Relaxed surfaces of TlInS (P31m)

Miller indices refer to the conventional cell with roughly a = 7.1 Å, c = 6.2 Å. A slab's termination, or an adsorbate's site, needn't be the most stable one. Unless it was free, the lattice is the bulk crystal's, which may come from another functional.

A (10-10) slab with O added as an adsorbate (6 In, 1 O, 6 S and 6 Tl atoms), relaxed in r2SCAN+rVV10 with the first 12 atoms held:
19
Lattice="6.0376 0 0 0 6.8134 0 0 0 24.4612" pbc="T T F"
Tl 0.149 4.773 5.951
S 3.64 0.136 6.173
In 2.437 2.354 6.469
Tl 5.83 0.922 7.885
S 4.525 3.544 7.988
In 2.571 5.505 8.017
In 2.608 2.388 9.795
S 3.784 0 9.997
Tl 0.092 4.608 10.111
Tl 0.092 1.201 11.851
S 3.784 3.407 11.964
In 2.608 5.795 12.166
S 4.18 0.297 13.998
Tl 5.45 4.103 14.191
In 1.963 1.975 14.316
In 2.173 5.646 15.033
O 1.362 0.489 15.827
S 3.102 3.636 15.982
Tl 5.256 0.717 16.717

A (10-10) slab with O added as an adsorbate (6 In, 1 O, 6 S and 6 Tl atoms), relaxed in r2SCAN+rVV10 with the first 12 atoms held:
19
Lattice="6.0376 0 0 0 6.8134 0 0 0 24.4612" pbc="T T F"
Tl 0.149 4.773 5.951
S 3.64 0.136 6.173
In 2.437 2.354 6.469
Tl 5.83 0.922 7.885
S 4.525 3.544 7.988
In 2.571 5.505 8.017
In 2.608 2.388 9.795
S 3.784 0 9.997
Tl 0.092 4.608 10.111
Tl 0.092 1.201 11.851
S 3.784 3.407 11.964
In 2.608 5.795 12.166
In 2.741 1.938 14.002
Tl 0.305 4.213 14.012
S 4.592 6.749 14.111
In 3.279 5.198 15.51
O 1.367 5.56 15.763
S 4.262 3.088 15.883
Tl 0.626 0.898 16.279

A (10-10) slab with O added as an adsorbate (6 In, 1 O, 6 S and 6 Tl atoms), relaxed in r2SCAN+rVV10 with the first 12 atoms held:
19
Lattice="6.0376 0 0 0 6.8134 0 0 0 24.4612" pbc="T T F"
Tl 0.149 4.773 5.951
S 3.64 0.136 6.173
In 2.437 2.354 6.469
Tl 5.83 0.922 7.885
S 4.525 3.544 7.988
In 2.571 5.505 8.017
In 2.608 2.388 9.795
S 3.784 0 9.997
Tl 0.092 4.608 10.111
Tl 0.092 1.201 11.851
S 3.784 3.407 11.964
In 2.608 5.795 12.166
Tl 0.248 4.189 13.81
S 4.475 6.758 13.811
In 3.444 2.143 14.161
O 1.596 2.4 14.967
S 4.628 3.211 16.041
Tl 0.264 0.713 16.13
In 2.101 3.818 16.726

A (10-10) slab with CO added as an adsorbate (1 C, 6 In, 1 O, 6 S and 6 Tl atoms), relaxed in r2SCAN+rVV10 with the first 12 atoms held:
20
Lattice="6.0376 0 0 0 6.8134 0 0 0 24.4612" pbc="T T F"
Tl 0.149 4.773 5.951
S 3.64 0.136 6.173
In 2.437 2.354 6.469
Tl 5.83 0.922 7.885
S 4.525 3.544 7.988
In 2.571 5.505 8.017
In 2.608 2.388 9.795
S 3.784 0 9.997
Tl 0.092 4.608 10.111
Tl 0.092 1.201 11.851
S 3.784 3.407 11.964
In 2.608 5.795 12.166
In 2.581 2.082 13.944
S 4.515 0.1 13.987
Tl 5.864 4.306 14.074
In 2.504 5.741 15.513
S 3.666 3.497 15.809
Tl 0.171 1.319 15.998
C 3.704 0.179 17.648
O 3.349 0.552 18.656

A (10-10) slab (6 In, 6 S and 6 Tl atoms), relaxed in r2SCAN+rVV10 with the first 12 atoms held:
18
Lattice="6.0376 0 0 0 6.8134 0 0 0 24.4612" pbc="T T F"
Tl 0.149 4.773 5.951
S 3.64 0.136 6.173
In 2.437 2.354 6.469
Tl 5.83 0.922 7.885
S 4.525 3.544 7.988
In 2.571 5.505 8.017
In 2.608 2.388 9.795
S 3.784 0 9.997
Tl 0.092 4.608 10.111
Tl 0.092 1.201 11.851
S 3.784 3.407 11.964
In 2.608 5.795 12.166
In 2.564 2.091 13.94
S 4.533 0.139 13.967
Tl 5.816 4.315 14.075
In 2.424 5.775 15.463
S 3.609 3.549 15.782
Tl 0.143 1.376 16.015
